Relaxed point defects in LiCr2N3 (P-3m1)

Each is one defect in a periodic cell, named by the atoms that it adds and removes. Nearby atoms may have rearranged, and its site needn't be the most stable one. Unless it was free, the lattice is the bulk crystal's, which may come from another functional.

One N vacancy (Cr36Li18N53, net moment 0.8 μB), relaxed in r2SCAN:
107
Lattice="4.3664 -7.5629 0 -8.7329 0 0 0 0 -14.4666" pbc="T T T"
Li -4.366 -2.521 -14.463
Li 0 0 -14.421
N -1.457 -5.883 -13.148
N 1.457 -5.883 -13.148
N 0 -3.36 -13.148
N -4.366 -5.936 -12.981
N -5.823 -3.362 -13.015
N -2.909 -3.362 -13.015
N -7.324 -0.814 -12.981
N -4.366 -0.839 -13.015
N -1.409 -0.814 -12.981
Cr -2.783 -6.648 -12.202
Cr 2.783 -6.648 -12.202
Cr -4.366 -4.218 -12.174
Cr 0 -1.829 -12.202
Cr -5.836 -1.673 -12.174
Cr -2.897 -1.673 -12.174
Cr 0 -6.707 -12.117
Cr -1.442 -4.209 -12.117
Cr 1.442 -4.209 -12.117
N 0 -5.042 -10.874
N -2.951 -5.111 -10.85
N 2.951 -5.111 -10.85
N -4.366 -2.521 -10.826
N -1.416 -2.452 -10.85
N 1.416 -2.452 -10.85
N -5.902 0 -10.85
N -2.831 0 -10.85
Cr -5.808 -3.353 -9.583
Cr -2.925 -3.353 -9.583
Cr -4.366 -0.856 -9.583
Cr -1.469 -5.89 -9.526
Cr 1.469 -5.89 -9.526
Cr -4.366 -5.734 -9.498
Cr 0 -3.345 -9.526
Cr -7.149 -0.914 -9.498
Cr -1.584 -0.914 -9.498
N -2.957 -6.749 -8.718
N 0 -6.724 -8.685
N 2.957 -6.749 -8.718
N -1.457 -4.201 -8.685
N 1.457 -4.201 -8.685
N 0 -1.627 -8.718
N -4.366 -4.203 -8.551
N -5.823 -1.68 -8.551
N -2.91 -1.68 -8.551
Li 0 0 -7.279
Li -5.817 -5.027 -7.201
Li -2.916 -5.027 -7.201
Li 0 -5.042 -7.237
Li -7.262 -2.524 -7.201
Li -4.366 -2.521 -7.198
Li -1.471 -2.524 -7.201
Li -5.811 -0.012 -7.201
Li -2.921 -0.012 -7.201
N -4.366 -5.883 -5.818
N -1.457 -5.883 -5.835
N 1.457 -5.883 -5.835
N -5.823 -3.362 -5.791
N -2.91 -3.362 -5.791
N 0 -3.359 -5.835
N -7.278 -0.84 -5.818
N -4.366 -0.839 -5.791
N -1.455 -0.84 -5.818
Cr -2.91 -6.722 -4.93
Cr 0 -6.707 -4.922
Cr 2.91 -6.722 -4.93
Cr -4.366 -4.213 -4.919
Cr -1.442 -4.21 -4.922
Cr 1.442 -4.21 -4.922
Cr -5.831 -1.675 -4.919
Cr -2.901 -1.675 -4.919
Cr 0 -1.682 -4.93
N -2.916 -5.05 -3.617
N 2.916 -5.05 -3.617
N 0 -5.042 -3.635
N -4.366 -2.521 -3.598
N -1.451 -2.513 -3.617
N 1.451 -2.513 -3.617
N -5.831 0 -3.617
N -2.902 0 -3.617
N 0 0 -3.617
Cr -4.366 -5.881 -2.304
Cr -1.465 -5.888 -2.314
Cr 1.465 -5.888 -2.314
Cr -5.808 -3.353 -2.311
Cr -2.925 -3.353 -2.311
Cr 0 -3.35 -2.314
Cr -4.366 -0.856 -2.311
Cr -7.276 -0.841 -2.304
Cr -1.457 -0.841 -2.304
N -2.912 -6.723 -1.415
N 0 -6.724 -1.442
N 2.912 -6.723 -1.415
N -4.366 -4.204 -1.398
N -1.457 -4.201 -1.442
N 1.457 -4.201 -1.442
N -5.824 -1.68 -1.398
N -2.909 -1.68 -1.398
N 0 -1.68 -1.415
Li -1.445 -7.551 -0.032
Li 1.445 -7.551 -0.032
Li -2.895 -5.039 -0.032
Li 0 -5.042 -0.036
Li 2.895 -5.039 -0.032
Li -1.45 -2.536 -0.032
Li 1.45 -2.536 -0.032
